Relaxed structures from a DFT study of the reaction O-H* + HfCl4 → O-HfCl3* + HCl (first ligand exchange) on hydroxylated wurtzite ZnO(0001), with 5.6 bridging OH per nm²

They can include metastable forms and reference structures, such as a clean host or a free molecule. Learned potentials proposed many of the starting structures, and made any amorphous part.

A slab (H12O54Zn48), relaxed in r2SCAN+rVV10 with the first 54 atoms held:
114
Lattice="11.174 0 0 -5.587 9.677 0 0 0 27.5" pbc="T T F"
H 0.863 1.576 6
H 6.45 1.576 6
H 0.863 4.802 6
H 6.45 4.801 6
H 0.863 8.027 6
H 6.45 8.027 6
O 0.86 1.577 6.964
O 6.447 1.577 6.964
O 3.672 3.197 6.997
O 9.259 3.197 6.997
O 0.86 4.803 6.964
O 6.447 4.803 6.964
O -1.915 6.423 6.997
O 3.672 6.423 6.997
O 0.86 8.028 6.964
O 6.447 8.029 6.964
O -1.915 9.648 6.997
O 3.672 9.649 6.997
Zn 4.475 1.585 7.592
Zn 10.062 1.585 7.592
Zn 1.898 3.19 7.625
Zn 7.486 3.19 7.625
Zn -1.112 4.81 7.592
Zn 4.475 4.81 7.592
Zn -3.689 6.416 7.625
Zn 1.899 6.416 7.625
Zn -1.112 8.036 7.592
Zn 4.475 8.036 7.592
Zn -3.689 9.642 7.625
Zn 1.898 9.642 7.625
O 4.606 1.587 9.586
O 10.193 1.587 9.586
O 1.751 3.179 9.559
O 7.339 3.179 9.559
O -0.981 4.812 9.586
O 4.606 4.812 9.586
O 1.752 6.405 9.559
O 7.339 6.405 9.559
O -0.981 8.038 9.586
O 4.606 8.038 9.586
O -3.836 9.63 9.559
O 1.751 9.63 9.559
Zn 3.638 3.2 10.166
Zn 9.225 3.2 10.166
Zn -1.949 6.425 10.166
Zn 3.638 6.425 10.166
Zn -1.949 9.651 10.166
Zn 3.638 9.651 10.166
Zn 0.864 1.565 10.272
Zn 6.451 1.565 10.272
Zn 0.864 4.791 10.272
Zn 6.451 4.79 10.272
Zn 0.864 8.016 10.272
Zn 6.451 8.016 10.272
O 3.582 3.193 12.127
O 9.168 3.193 12.127
O -2.006 6.418 12.127
O 3.581 6.419 12.127
O -2.007 9.644 12.127
O 3.581 9.644 12.127
O 0.887 1.575 12.231
O 6.474 1.574 12.23
O 0.887 4.801 12.23
O 6.474 4.801 12.23
O 0.887 8.026 12.23
O 6.474 8.026 12.23
Zn 4.556 1.58 12.676
Zn 10.144 1.58 12.676
Zn -1.03 4.806 12.676
Zn 4.556 4.806 12.676
Zn -1.031 8.032 12.676
Zn 4.556 8.032 12.675
Zn 1.781 3.188 12.957
Zn 7.366 3.188 12.957
Zn 1.78 6.414 12.958
Zn 7.367 6.414 12.958
Zn -3.808 9.639 12.959
Zn 1.78 9.638 12.959
O 4.533 1.578 14.602
O 10.12 1.577 14.602
O -1.054 4.804 14.602
O 4.534 4.805 14.601
O -1.055 8.031 14.601
O 4.533 8.03 14.601
O 1.798 3.191 14.965
O 7.384 3.189 14.967
O 1.796 6.416 14.966
O 7.383 6.415 14.966
O -3.792 9.642 14.969
O 1.796 9.64 14.967
Zn 3.715 3.192 15.308
Zn 9.301 3.191 15.305
Zn -1.874 6.418 15.305
Zn 3.713 6.417 15.306
Zn -1.875 9.643 15.307
Zn 3.713 9.642 15.309
Zn 0.674 1.579 15.566
Zn 6.262 1.576 15.565
Zn 0.675 4.803 15.566
Zn 6.262 4.803 15.566
Zn 0.673 8.028 15.57
Zn 6.26 8.028 15.567
O -0.308 3.19 16.695
O 5.274 3.193 16.697
O -0.31 6.42 16.697
O 5.275 6.418 16.698
O -0.312 9.642 16.697
O 5.27 9.641 16.699
H -0.439 3.188 17.647
H 5.141 3.199 17.649
H -0.442 6.425 17.648
H 5.143 6.422 17.649
H -0.443 9.643 17.649
H 5.135 9.638 17.65

A slab (Cl4H12HfO54Zn48), relaxed in r2SCAN+rVV10 with the first 54 atoms held:
119
Lattice="11.174 0 0 -5.587 9.677 0 0 0 27.5" pbc="T T F"
H 0.863 1.576 6
H 6.45 1.576 6
H 0.863 4.802 6
H 6.45 4.801 6
H 0.863 8.027 6
H 6.45 8.027 6
O 0.86 1.577 6.964
O 6.447 1.577 6.964
O 3.672 3.197 6.997
O 9.259 3.197 6.997
O 0.86 4.803 6.964
O 6.447 4.803 6.964
O -1.915 6.423 6.997
O 3.672 6.423 6.997
O 0.86 8.028 6.964
O 6.447 8.029 6.964
O -1.915 9.648 6.997
O 3.672 9.649 6.997
Zn 4.475 1.585 7.592
Zn 10.062 1.585 7.592
Zn 1.898 3.19 7.625
Zn 7.486 3.19 7.625
Zn -1.112 4.81 7.592
Zn 4.475 4.81 7.592
Zn -3.689 6.416 7.625
Zn 1.899 6.416 7.625
Zn -1.112 8.036 7.592
Zn 4.475 8.036 7.592
Zn -3.689 9.642 7.625
Zn 1.898 9.642 7.625
O 4.606 1.587 9.586
O 10.193 1.587 9.586
O 1.751 3.179 9.559
O 7.339 3.179 9.559
O -0.981 4.812 9.586
O 4.606 4.812 9.586
O 1.752 6.405 9.559
O 7.339 6.405 9.559
O -0.981 8.038 9.586
O 4.606 8.038 9.586
O -3.836 9.63 9.559
O 1.751 9.63 9.559
Zn 3.638 3.2 10.166
Zn 9.225 3.2 10.166
Zn -1.949 6.425 10.166
Zn 3.638 6.425 10.166
Zn -1.949 9.651 10.166
Zn 3.638 9.651 10.166
Zn 0.864 1.565 10.272
Zn 6.451 1.565 10.272
Zn 0.864 4.791 10.272
Zn 6.451 4.79 10.272
Zn 0.864 8.016 10.272
Zn 6.451 8.016 10.272
O 3.594 3.163 12.145
O 9.205 3.218 12.129
O -2 6.381 12.126
O 3.59 6.427 12.134
O -1.98 9.624 12.124
O 3.594 9.67 12.14
O 0.893 1.549 12.239
O 6.451 1.584 12.231
O 0.919 4.798 12.244
O 6.41 4.816 12.198
O 6.446 8.027 12.213
O 0.904 8.055 12.231
Zn 4.544 1.555 12.745
Zn 10.153 1.6 12.71
Zn -0.989 4.812 12.745
Zn 4.52 4.8 12.739
Zn -1.024 8 12.665
Zn 4.545 8.041 12.718
Zn 7.364 3.232 12.847
Zn 1.792 6.438 12.945
Zn 7.341 6.405 12.901
Zn -3.779 9.595 12.926
Zn 1.794 9.675 12.944
Zn 1.792 3.161 12.951
O -1.007 7.903 14.576
O 4.483 8.082 14.647
O 4.526 1.471 14.696
O 10.155 1.666 14.65
O -0.904 4.809 14.691
O 4.415 4.781 14.665
O 7.356 3.315 14.799
O 7.305 6.387 14.854
O -3.728 9.51 14.918
O 7.389 0.099 14.991
O 1.784 3.075 14.982
O 1.78 6.514 14.96
Zn 9.232 3.26 15.288
Zn -1.98 6.353 15.267
Zn 9.325 0.044 15.364
Zn 0.779 1.419 15.429
Zn 6.341 1.75 15.414
Zn 3.713 3.122 15.403
Zn 3.695 6.446 15.398
Zn -1.826 9.487 15.393
Zn 0.863 4.8 15.515
Zn 0.743 8.129 15.458
Zn 6.218 4.837 15.606
Zn 6.256 7.98 15.575
O 10.936 0.104 16.683
O 5.369 3.119 16.657
O 5.288 6.456 16.675
O -0.513 8.919 16.857
O -1.617 3.439 17.202
O -1.562 6.369 17.181
H -1.183 7.259 17.351
H 10.918 0.142 17.646
H 5.425 3.182 17.617
H 5.307 6.387 17.636
H -1.436 2.611 17.663
H -0.281 9.379 17.67
Cl 1.15 4.871 17.776
Hf -1.441 4.953 18.671
Cl 7.335 4.952 18.917
Cl -0.88 3.072 20.077
Cl -0.8 6.656 20.195

A slab (Cl4H12HfO54Zn48), relaxed in r2SCAN+rVV10 with the first 54 atoms held:
119
Lattice="11.174 0 0 -5.587 9.677 0 0 0 27.5" pbc="T T F"
H 0.863 1.576 6
H 6.45 1.576 6
H 0.863 4.802 6
H 6.45 4.801 6
H 0.863 8.027 6
H 6.45 8.027 6
O 0.86 1.577 6.964
O 6.447 1.577 6.964
O 3.672 3.197 6.997
O 9.259 3.197 6.997
O 0.86 4.803 6.964
O 6.447 4.803 6.964
O -1.915 6.423 6.997
O 3.672 6.423 6.997
O 0.86 8.028 6.964
O 6.447 8.029 6.964
O -1.915 9.648 6.997
O 3.672 9.649 6.997
Zn 4.475 1.585 7.592
Zn 10.062 1.585 7.592
Zn 1.898 3.19 7.625
Zn 7.486 3.19 7.625
Zn -1.112 4.81 7.592
Zn 4.475 4.81 7.592
Zn -3.689 6.416 7.625
Zn 1.899 6.416 7.625
Zn -1.112 8.036 7.592
Zn 4.475 8.036 7.592
Zn -3.689 9.642 7.625
Zn 1.898 9.642 7.625
O 4.606 1.587 9.586
O 10.193 1.587 9.586
O 1.751 3.179 9.559
O 7.339 3.179 9.559
O -0.981 4.812 9.586
O 4.606 4.812 9.586
O 1.752 6.405 9.559
O 7.339 6.405 9.559
O -0.981 8.038 9.586
O 4.606 8.038 9.586
O -3.836 9.63 9.559
O 1.751 9.63 9.559
Zn 3.638 3.2 10.166
Zn 9.225 3.2 10.166
Zn -1.949 6.425 10.166
Zn 3.638 6.425 10.166
Zn -1.949 9.651 10.166
Zn 3.638 9.651 10.166
Zn 0.864 1.565 10.272
Zn 6.451 1.565 10.272
Zn 0.864 4.791 10.272
Zn 6.451 4.79 10.272
Zn 0.864 8.016 10.272
Zn 6.451 8.016 10.272
O 3.607 3.165 12.128
O 9.207 3.231 12.137
O -1.99 6.445 12.134
O 3.592 6.402 12.132
O -1.987 9.618 12.132
O 3.584 9.661 12.137
O 0.864 1.569 12.211
O 6.491 1.596 12.239
O 0.885 4.773 12.24
O 6.452 4.796 12.212
O 6.418 8.03 12.2
O 0.903 8.025 12.255
Zn 4.569 1.552 12.697
Zn 10.139 1.594 12.718
Zn -1.025 4.847 12.736
Zn 4.55 4.788 12.712
Zn 4.527 8.034 12.721
Zn -1.011 8.031 12.76
Zn 1.804 3.144 12.921
Zn 7.402 3.227 12.92
Zn 1.795 6.383 12.934
Zn 7.344 6.43 12.882
Zn -3.824 9.624 12.893
Zn 1.791 9.658 12.952
O 4.598 1.475 14.628
O 10.092 1.639 14.647
O 4.507 4.734 14.644
O 4.415 8.032 14.646
O -1.015 4.956 14.684
O -0.952 8.033 14.713
O 7.28 6.453 14.825
O -3.858 9.597 14.841
O 1.856 3.06 14.916
O 7.456 3.31 14.925
O 7.361 0.043 15.004
O 1.797 6.305 14.954
Zn -2.001 6.498 15.335
Zn -1.979 9.602 15.306
Zn 9.3 0.012 15.389
Zn 6.374 1.72 15.428
Zn 3.756 3.086 15.353
Zn -1.81 3.294 15.365
Zn 0.788 4.661 15.447
Zn 3.726 6.368 15.37
Zn 6.274 4.851 15.528
Zn 0.847 8.007 15.459
Zn 0.689 1.514 15.58
Zn 6.218 8.041 15.565
O 5.339 2.998 16.694
O -0.21 3.328 16.675
O 5.335 6.376 16.691
O 5.318 9.67 16.668
O -2.29 6.896 17.247
O -1.673 9.662 17.231
H 4.28 0.819 17.546
H -3.182 6.609 17.479
H -0.296 3.469 17.624
H 5.233 6.429 17.648
H 5.369 9.604 17.629
H 5.327 2.99 17.658
Cl 0.743 7.616 17.718
Hf -1.636 8.21 18.759
Cl -3.981 8.47 19.256
Cl 4.882 0.361 20.012
Cl -1.185 6.47 20.308

A slab (Cl4H12HfO54Zn48), relaxed in r2SCAN+rVV10 with the first 54 atoms held:
119
Lattice="11.174 0 0 -5.587 9.677 0 0 0 27.5" pbc="T T F"
H 0.863 1.576 6
H 6.45 1.576 6
H 0.863 4.802 6
H 6.45 4.801 6
H 0.863 8.027 6
H 6.45 8.027 6
O 0.86 1.577 6.964
O 6.447 1.577 6.964
O 3.672 3.197 6.997
O 9.259 3.197 6.997
O 0.86 4.803 6.964
O 6.447 4.803 6.964
O -1.915 6.423 6.997
O 3.672 6.423 6.997
O 0.86 8.028 6.964
O 6.447 8.029 6.964
O -1.915 9.648 6.997
O 3.672 9.649 6.997
Zn 4.475 1.585 7.592
Zn 10.062 1.585 7.592
Zn 1.898 3.19 7.625
Zn 7.486 3.19 7.625
Zn -1.112 4.81 7.592
Zn 4.475 4.81 7.592
Zn -3.689 6.416 7.625
Zn 1.899 6.416 7.625
Zn -1.112 8.036 7.592
Zn 4.475 8.036 7.592
Zn -3.689 9.642 7.625
Zn 1.898 9.642 7.625
O 4.606 1.587 9.586
O 10.193 1.587 9.586
O 1.751 3.179 9.559
O 7.339 3.179 9.559
O -0.981 4.812 9.586
O 4.606 4.812 9.586
O 1.752 6.405 9.559
O 7.339 6.405 9.559
O -0.981 8.038 9.586
O 4.606 8.038 9.586
O -3.836 9.63 9.559
O 1.751 9.63 9.559
Zn 3.638 3.2 10.166
Zn 9.225 3.2 10.166
Zn -1.949 6.425 10.166
Zn 3.638 6.425 10.166
Zn -1.949 9.651 10.166
Zn 3.638 9.651 10.166
Zn 0.864 1.565 10.272
Zn 6.451 1.565 10.272
Zn 0.864 4.791 10.272
Zn 6.451 4.79 10.272
Zn 0.864 8.016 10.272
Zn 6.451 8.016 10.272
O 3.602 3.15 12.139
O 9.2 3.226 12.129
O 3.586 6.397 12.126
O 3.6 9.655 12.115
O 0.886 1.59 12.213
O 6.462 1.61 12.231
O 0.898 4.783 12.233
O 6.45 4.799 12.208
O -1.979 6.436 12.153
O 6.431 8.041 12.201
O -1.985 9.603 12.152
O 0.878 8.027 12.258
Zn 4.554 1.542 12.735
Zn 10.153 1.595 12.682
Zn -1.005 4.824 12.735
Zn 4.546 4.781 12.7
Zn 4.532 8.023 12.697
Zn -1.02 8.024 12.814
Zn 7.396 3.224 12.919
Zn 1.791 6.392 12.941
Zn 7.339 6.429 12.869
Zn -3.827 9.64 12.907
Zn 1.797 9.674 12.884
Zn 1.801 3.173 12.966
O 10.112 1.606 14.598
O 4.508 4.733 14.628
O 4.431 8.007 14.616
O 4.57 1.432 14.687
O -0.979 4.88 14.681
O 7.27 6.45 14.819
O -0.976 7.993 14.815
O 7.405 0.077 14.877
O 7.449 3.291 14.912
O -3.884 9.624 14.866
O 1.853 3.133 14.964
O 1.796 6.38 14.954
Zn -2.02 6.385 15.272
Zn 3.732 9.672 15.326
Zn 3.755 3.094 15.365
Zn -1.827 3.234 15.353
Zn 3.721 6.358 15.357
Zn 0.901 8.068 15.402
Zn -2.003 9.589 15.363
Zn 6.372 1.693 15.458
Zn 6.264 4.827 15.548
Zn 6.201 8.024 15.544
Zn 0.668 1.546 15.583
Zn 0.76 4.709 15.615
O -0.278 3.112 16.67
O 5.373 3.085 16.661
O 5.328 6.37 16.685
O 5.296 9.603 16.684
O -2.305 6.282 17.264
H -3.255 6.342 17.442
O -2.189 9.323 17.352
H 5.297 2.957 17.612
H -0.35 3.276 17.615
H 5.232 6.413 17.643
Cl 0.647 9.186 17.552
H -3.118 9.39 17.613
H 5.17 9.549 17.637
Cl 0.504 5.983 17.789
Hf -1.342 7.729 18.365
Cl -3.614 7.782 19.382
Cl -0.515 7.813 20.56

A slab (Cl4H12HfO54Zn48), relaxed in r2SCAN+rVV10 with the first 54 atoms held:
119
Lattice="11.174 0 0 -5.587 9.677 0 0 0 27.5" pbc="T T F"
H 0.863 1.576 6
H 6.45 1.576 6
H 0.863 4.802 6
H 6.45 4.802 6
H 0.863 8.027 6
H 6.45 8.027 6
O 0.86 1.577 6.964
O 6.447 1.577 6.964
O 3.672 3.197 6.997
O 9.259 3.197 6.997
O 0.86 4.803 6.964
O 6.447 4.803 6.964
O -1.915 6.423 6.997
O 3.672 6.423 6.997
O 0.86 8.028 6.964
O 6.447 8.029 6.964
O -1.915 9.648 6.997
O 3.672 9.648 6.997
Zn 4.475 1.585 7.592
Zn 10.062 1.585 7.592
Zn 1.898 3.19 7.626
Zn 7.486 3.19 7.626
Zn -1.112 4.81 7.592
Zn 4.475 4.81 7.592
Zn -3.688 6.416 7.626
Zn 1.898 6.416 7.626
Zn -1.112 8.036 7.592
Zn 4.475 8.036 7.592
Zn -3.688 9.642 7.626
Zn 1.898 9.642 7.626
O 4.606 1.587 9.586
O 10.193 1.587 9.586
O 1.752 3.179 9.559
O 7.339 3.179 9.559
O -0.981 4.812 9.586
O 4.606 4.812 9.586
O 1.752 6.405 9.559
O 7.339 6.405 9.559
O -0.981 8.038 9.586
O 4.606 8.038 9.586
O -3.836 9.63 9.559
O 1.752 9.63 9.559
Zn 3.638 3.2 10.166
Zn 9.225 3.2 10.166
Zn -1.949 6.425 10.166
Zn 3.638 6.425 10.166
Zn -1.949 9.651 10.166
Zn 3.638 9.651 10.166
Zn 0.864 1.565 10.272
Zn 6.451 1.565 10.272
Zn 0.864 4.791 10.272
Zn 6.451 4.79 10.272
Zn 0.864 8.016 10.272
Zn 6.451 8.016 10.272
O 3.595 3.164 12.14
O 9.193 3.214 12.125
O 3.589 6.407 12.134
O -1.996 6.456 12.125
O -1.969 9.618 12.127
O 3.595 9.673 12.144
O 0.864 1.569 12.231
O 6.48 1.601 12.238
O 0.905 4.771 12.231
O 6.445 4.8 12.212
O 0.919 8.029 12.244
O 6.409 8.011 12.197
Zn 4.565 1.557 12.713
Zn 10.132 1.606 12.744
Zn -1.022 4.835 12.666
Zn 4.544 4.794 12.719
Zn -0.99 8.026 12.748
Zn 4.52 8.035 12.735
Zn -3.81 9.596 12.844
Zn 1.797 3.153 12.947
Zn 7.393 3.232 12.927
Zn 1.792 6.389 12.945
Zn 7.344 6.423 12.895
Zn 1.793 9.666 12.949
O 4.485 4.749 14.648
O -1.006 4.93 14.576
O 4.566 1.48 14.653
O 10.113 1.687 14.695
O -0.903 8.026 14.695
O 4.412 8.05 14.66
O 7.308 6.446 14.846
O -3.823 9.517 14.794
O 7.444 3.321 14.919
O 7.374 0.08 14.978
O 1.806 3.055 14.994
O 1.781 6.316 14.962
Zn -1.977 6.479 15.267
Zn -1.947 9.567 15.296
Zn 9.3 0.033 15.4
Zn 0.752 1.406 15.412
Zn 6.364 1.733 15.432
Zn 3.743 3.107 15.369
Zn -1.828 3.346 15.392
Zn 3.698 6.384 15.395
Zn 0.741 4.7 15.464
Zn 0.868 8.032 15.509
Zn 6.262 4.857 15.57
Zn 6.217 7.996 15.594
O 10.951 0.031 16.654
O 5.345 3.043 16.683
O 5.298 6.377 16.67
O -0.518 3.911 16.857
O -1.591 6.459 17.187
O -1.698 9.372 17.22
H -1.208 5.573 17.361
H 5.318 2.995 17.645
H 5.322 6.447 17.631
H 5.405 9.647 17.614
H 4.061 0.523 17.685
H -0.287 3.454 17.67
Cl 1.117 7.988 17.77
Hf -1.475 7.863 18.689
Cl -3.86 7.823 18.997
Cl 4.684 0.071 20.087
Cl -0.767 6.155 20.179

A slab (Cl3H11HfO54Zn48), relaxed in r2SCAN+rVV10 with the first 54 atoms held:
117
Lattice="11.174 0 0 -5.587 9.677 0 0 0 27.5" pbc="T T F"
H 0.863 1.576 6
H 6.45 1.576 6
H 0.863 4.802 6
H 6.45 4.801 6
H 0.863 8.027 6
H 6.45 8.027 6
O 0.86 1.577 6.964
O 6.447 1.577 6.964
O 3.672 3.197 6.997
O 9.259 3.197 6.997
O 0.86 4.803 6.964
O 6.447 4.803 6.964
O -1.915 6.423 6.997
O 3.672 6.423 6.997
O 0.86 8.028 6.964
O 6.447 8.029 6.964
O -1.915 9.648 6.997
O 3.672 9.649 6.997
Zn 4.475 1.585 7.592
Zn 10.062 1.585 7.592
Zn 1.898 3.19 7.625
Zn 7.486 3.19 7.625
Zn -1.112 4.81 7.592
Zn 4.475 4.81 7.592
Zn -3.689 6.416 7.625
Zn 1.899 6.416 7.625
Zn -1.112 8.036 7.592
Zn 4.475 8.036 7.592
Zn -3.689 9.642 7.625
Zn 1.898 9.642 7.625
O 4.606 1.587 9.586
O 10.193 1.587 9.586
O 1.751 3.179 9.559
O 7.339 3.179 9.559
O -0.981 4.812 9.586
O 4.606 4.812 9.586
O 1.752 6.405 9.559
O 7.339 6.405 9.559
O -0.981 8.038 9.586
O 4.606 8.038 9.586
O -3.836 9.63 9.559
O 1.751 9.63 9.559
Zn 3.638 3.2 10.166
Zn 9.225 3.2 10.166
Zn -1.949 6.425 10.166
Zn 3.638 6.425 10.166
Zn -1.949 9.651 10.166
Zn 3.638 9.651 10.166
Zn 0.864 1.565 10.272
Zn 6.451 1.565 10.272
Zn 0.864 4.791 10.272
Zn 6.451 4.79 10.272
Zn 0.864 8.016 10.272
Zn 6.451 8.016 10.272
O 3.619 3.157 12.134
O 3.606 6.379 12.14
O -1.967 6.458 12.131
O -1.969 9.649 12.149
O 3.615 9.643 12.12
O 0.841 1.553 12.196
O 6.488 1.603 12.235
O 9.181 3.234 12.151
O 0.856 4.782 12.227
O 6.46 4.809 12.238
O 0.894 8.002 12.24
O 6.435 8.039 12.199
Zn 10.124 1.597 12.722
Zn 4.553 4.769 12.744
Zn 4.542 8.017 12.72
Zn 4.588 1.564 12.776
Zn 1.781 3.143 12.846
Zn -1.044 4.846 12.756
Zn -1.012 8.05 12.785
Zn 1.797 6.372 12.919
Zn 7.379 6.454 12.86
Zn -3.813 9.638 12.897
Zn 1.804 9.642 12.876
Zn 7.381 3.216 12.959
O 10.046 1.639 14.648
O 4.463 7.975 14.646
O 4.67 1.551 14.728
O 4.547 4.672 14.7
O -1.068 4.954 14.713
O -0.955 8.078 14.737
O 1.765 3.058 14.799
O 7.371 6.538 14.818
O -3.857 9.639 14.842
O 1.846 9.655 14.849
O 1.818 6.245 14.931
O 7.381 3.306 15.009
Zn 3.63 3.091 15.343
Zn -1.853 3.281 15.4
Zn 0.758 4.637 15.407
Zn 6.362 4.968 15.409
Zn 3.731 6.333 15.384
Zn -1.945 6.547 15.417
Zn 0.921 7.975 15.419
Zn 3.724 9.643 15.36
Zn -1.975 9.655 15.369
Zn 6.467 1.574 15.494
Zn 0.658 1.535 15.558
Zn 6.251 8.067 15.56
O -0.211 3.283 16.66
O 5.369 6.314 16.665
O 5.306 9.638 16.667
O 3.75 0.24 17.266
O 3.519 2.726 17.322
O 0.84 8.015 17.295
H 3.595 1.669 17.376
H -0.256 3.402 17.614
H 5.355 6.293 17.627
H 5.212 9.647 17.624
Cl 6.538 1.459 17.829
H 4.274 3.032 17.839
Cl -2.033 6.782 17.762
Hf -0.522 8.882 18.225
Cl -0.439 8.92 20.594

A slab (Cl3H11HfO54Zn48), relaxed in r2SCAN+rVV10 with the first 54 atoms held:
117
Lattice="11.174 0 0 -5.587 9.677 0 0 0 27.5" pbc="T T F"
H 0.863 1.576 6
H 6.45 1.576 6
H 0.863 4.802 6
H 6.45 4.801 6
H 0.863 8.027 6
H 6.45 8.027 6
O 0.86 1.577 6.964
O 6.447 1.577 6.964
O 3.672 3.197 6.997
O 9.259 3.197 6.997
O 0.86 4.803 6.964
O 6.447 4.803 6.964
O -1.915 6.423 6.997
O 3.672 6.423 6.997
O 0.86 8.028 6.964
O 6.447 8.029 6.964
O -1.915 9.648 6.997
O 3.672 9.649 6.997
Zn 4.475 1.585 7.592
Zn 10.062 1.585 7.592
Zn 1.898 3.19 7.625
Zn 7.486 3.19 7.625
Zn -1.112 4.81 7.592
Zn 4.475 4.81 7.592
Zn -3.689 6.416 7.625
Zn 1.899 6.416 7.625
Zn -1.112 8.036 7.592
Zn 4.475 8.036 7.592
Zn -3.689 9.642 7.625
Zn 1.898 9.642 7.625
O 4.606 1.587 9.586
O 10.193 1.587 9.586
O 1.751 3.179 9.559
O 7.339 3.179 9.559
O -0.981 4.812 9.586
O 4.606 4.812 9.586
O 1.752 6.405 9.559
O 7.339 6.405 9.559
O -0.981 8.038 9.586
O 4.606 8.038 9.586
O -3.836 9.63 9.559
O 1.751 9.63 9.559
Zn 3.638 3.2 10.166
Zn 9.225 3.2 10.166
Zn -1.949 6.425 10.166
Zn 3.638 6.425 10.166
Zn -1.949 9.651 10.166
Zn 3.638 9.651 10.166
Zn 0.864 1.565 10.272
Zn 6.451 1.565 10.272
Zn 0.864 4.791 10.272
Zn 6.451 4.79 10.272
Zn 0.864 8.016 10.272
Zn 6.451 8.016 10.272
O 3.615 3.155 12.137
O 3.612 6.38 12.138
O -1.971 6.463 12.129
O 3.617 9.645 12.121
O 0.841 1.547 12.2
O 6.487 1.605 12.236
O 9.18 3.233 12.151
O 0.852 4.78 12.225
O 6.46 4.807 12.237
O 0.893 8.001 12.237
O 6.437 8.039 12.2
O -1.964 9.653 12.15
Zn 10.122 1.598 12.724
Zn 4.555 4.768 12.744
Zn 4.545 8.019 12.723
Zn 4.59 1.567 12.787
Zn 1.776 3.143 12.844
Zn -1.049 4.85 12.751
Zn -1.012 8.05 12.785
Zn 1.801 6.37 12.907
Zn 7.378 6.452 12.864
Zn -3.805 9.633 12.899
Zn 1.804 9.642 12.87
Zn 7.381 3.216 12.963
O 4.467 7.982 14.65
O 4.674 1.562 14.742
O 10.048 1.645 14.654
O 4.54 4.667 14.698
O -1.079 4.967 14.704
O -0.95 8.079 14.736
O 1.737 3.061 14.801
O 7.367 6.532 14.819
O -3.836 9.628 14.849
O 1.846 9.649 14.839
O 1.827 6.239 14.913
O 7.383 3.306 15.011
Zn 3.613 3.092 15.339
Zn -1.848 3.291 15.4
Zn 0.742 4.658 15.396
Zn 6.354 4.961 15.418
Zn 3.735 6.334 15.381
Zn -1.951 6.556 15.427
Zn 0.927 7.967 15.405
Zn 3.72 9.647 15.364
Zn -1.958 9.653 15.388
Zn 0.663 1.518 15.53
Zn 6.477 1.574 15.498
Zn 6.254 8.06 15.566
O -0.216 3.334 16.689
O 5.371 6.323 16.659
O 5.316 9.653 16.662
O 3.851 0.248 17.279
O 3.54 2.696 17.302
O 0.883 7.922 17.283
H 3.671 1.632 17.388
H -0.368 3.531 17.619
H 5.338 6.245 17.617
H 5.217 9.665 17.619
Cl 6.697 1.35 17.814
H 2.741 2.933 17.783
Cl -2.026 6.814 17.757
Hf -0.409 8.882 18.224
Cl -0.344 8.83 20.592

A slab (Cl3H11HfO54Zn48), relaxed in r2SCAN+rVV10 with the first 54 atoms held:
117
Lattice="11.174 0 0 -5.587 9.677 0 0 0 27.5" pbc="T T F"
H 0.863 1.576 6
H 6.45 1.576 6
H 0.863 4.802 6
H 6.45 4.801 6
H 0.863 8.027 6
H 6.45 8.027 6
O 0.86 1.577 6.964
O 6.447 1.577 6.964
O 3.672 3.197 6.997
O 9.259 3.197 6.997
O 0.86 4.803 6.964
O 6.447 4.803 6.964
O -1.915 6.423 6.997
O 3.672 6.423 6.997
O 0.86 8.028 6.964
O 6.447 8.029 6.964
O -1.915 9.648 6.997
O 3.672 9.649 6.997
Zn 4.475 1.585 7.592
Zn 10.062 1.585 7.592
Zn 1.898 3.19 7.625
Zn 7.486 3.19 7.625
Zn -1.112 4.81 7.592
Zn 4.475 4.81 7.592
Zn -3.689 6.416 7.625
Zn 1.899 6.416 7.625
Zn -1.112 8.036 7.592
Zn 4.475 8.036 7.592
Zn -3.689 9.642 7.625
Zn 1.898 9.642 7.625
O 4.606 1.587 9.586
O 10.193 1.587 9.586
O 1.751 3.179 9.559
O 7.339 3.179 9.559
O -0.981 4.812 9.586
O 4.606 4.812 9.586
O 1.752 6.405 9.559
O 7.339 6.405 9.559
O -0.981 8.038 9.586
O 4.606 8.038 9.586
O -3.836 9.63 9.559
O 1.751 9.63 9.559
Zn 3.638 3.2 10.166
Zn 9.225 3.2 10.166
Zn -1.949 6.425 10.166
Zn 3.638 6.425 10.166
Zn -1.949 9.651 10.166
Zn 3.638 9.651 10.166
Zn 0.864 1.565 10.272
Zn 6.451 1.565 10.272
Zn 0.864 4.791 10.272
Zn 6.451 4.79 10.272
Zn 0.864 8.016 10.272
Zn 6.451 8.016 10.272
O 3.615 3.155 12.129
O 3.614 6.378 12.137
O -1.969 6.465 12.133
O 3.618 9.645 12.121
O 0.842 1.547 12.197
O 6.484 1.605 12.238
O 9.18 3.233 12.151
O 0.853 4.779 12.222
O 6.46 4.807 12.237
O 0.894 8.001 12.24
O 6.436 8.039 12.2
O -1.964 9.655 12.155
Zn 10.127 1.599 12.723
Zn -1.047 4.849 12.749
Zn 4.552 4.761 12.749
Zn 4.543 8.017 12.722
Zn 4.584 1.577 12.796
Zn 1.784 3.141 12.848
Zn -1.01 8.054 12.786
Zn 1.803 6.365 12.901
Zn 7.375 6.451 12.864
Zn -3.81 9.634 12.898
Zn 1.805 9.645 12.868
Zn 7.381 3.217 12.96
O 4.465 7.977 14.649
O 4.665 1.566 14.748
O 10.051 1.644 14.652
O 4.537 4.655 14.696
O -1.075 4.965 14.703
O -0.944 8.086 14.748
O 1.74 3.06 14.79
O 7.367 6.529 14.821
O 1.847 9.651 14.842
O 1.826 6.237 14.907
O -3.842 9.624 14.852
O 7.384 3.304 15.014
Zn 3.608 3.104 15.439
Zn -1.848 3.288 15.399
Zn 0.751 4.645 15.39
Zn 6.344 4.957 15.415
Zn 3.737 6.322 15.376
Zn -1.95 6.552 15.408
Zn 0.942 7.961 15.386
Zn 3.727 9.647 15.357
Zn -1.964 9.667 15.35
Zn 0.671 1.532 15.544
Zn 6.469 1.58 15.482
Zn 6.248 8.057 15.572
O -0.222 3.324 16.681
O 5.372 6.324 16.658
O 5.315 9.654 16.664
O 3.831 0.225 17.291
O 3.534 2.68 17.308
O 0.925 7.899 17.278
H 3.688 1.278 17.404
H -0.342 3.493 17.621
H 5.323 6.226 17.614
H 5.206 9.665 17.619
Cl 6.662 1.319 17.816
H 2.786 3.017 17.807
Cl -1.995 6.843 17.752
Hf -0.35 8.843 18.225
Cl -0.171 8.703 20.57
